Relaxed structures: F-43m AgI(110) on F-43m NdPdBi(110)

1 cell of AgI(110) on 1 of NdPdBi(110), with [1-10] along [1-10]; the film is strained by +4.4% and +4.4% in the plane and −5.5% along its normal. The learned potential PET-MAD placed the film on the substrate, for up to three pairs of terminations. DFT then relaxed up to 6 Å on each side of the interface, with the rest of the substrate held and the rest of the film rigid, and the same atoms of each slab alone.

The interface (8 Ag, 10 Bi, 8 I, 10 Nd and 10 Pd atoms), relaxed in r2SCAN+rVV10:
46
Lattice="4.8059 0 0 0 6.7966 0 0 0 53.76" pbc="T T F"
Bi 2.405 0.019 7.369
Nd 2.404 3.409 7.45
Pd 0.005 5.11 7.646
Nd 0 6.788 9.829
Pd 2.402 1.71 9.861
Bi 4.804 3.364 9.885
Bi 2.403 0 12.311
Nd 2.403 3.398 12.311
Pd 0 5.097 12.311
Nd 0 0 14.714
Pd 2.403 1.699 14.714
Bi 0 3.398 14.714
Bi 2.403 0 17.117
Nd 2.403 3.398 17.117
Pd 0 5.097 17.117
Nd 0 0 19.52
Pd 2.403 1.699 19.52
Bi 0 3.398 19.52
Bi 2.403 0 21.923
Nd 2.403 3.398 21.923
Pd 0 5.097 21.923
Nd 0 0 24.326
Pd 2.403 1.699 24.326
Bi 0 3.398 24.326
Nd 2.405 3.373 26.734
Pd 0.002 5.12 26.729
Bi 2.409 6.76 26.732
Pd 2.42 1.625 29.004
Bi 0.012 3.359 29.109
Nd 0.023 6.668 29.197
Ag 2.437 3.98 30.577
I 2.449 0.058 31.441
Ag 3.541 4.691 33.228
I 1.113 3.239 33.275
Ag 1.409 1.339 35.392
I 3.811 6.587 35.39
I 1.408 3.189 37.566
Ag 3.812 4.737 37.568
Ag 1.409 1.339 39.743
I 3.811 6.587 39.742
I 1.408 3.189 41.917
Ag 3.812 4.737 41.919
I 3.823 6.669 44.056
Ag 1.421 1.401 44.193
Ag 3.817 4.079 45.176
I 1.415 3.228 46.322

The strained slab of F-43m AgI(110) alone (8 Ag and 8 I atoms), relaxed in r2SCAN+rVV10:
16
Lattice="4.8059 0 0 0 6.7966 0 0 0 28.8" pbc="T T F"
I 3.242 6.64 6.788
Ag 0.809 0.602 8.047
Ag 4.012 4.808 8.758
I 1.493 3.238 8.941
Ag 1.402 1.303 11.083
I 3.804 6.552 11.081
I 1.401 3.153 13.257
Ag 3.805 4.702 13.258
Ag 1.402 1.303 15.434
I 3.804 6.552 15.432
I 1.401 3.153 17.608
Ag 3.805 4.702 17.61
I 3.816 6.633 19.747
Ag 1.415 1.366 19.884
Ag 3.81 4.043 20.867
I 1.408 3.192 22.012
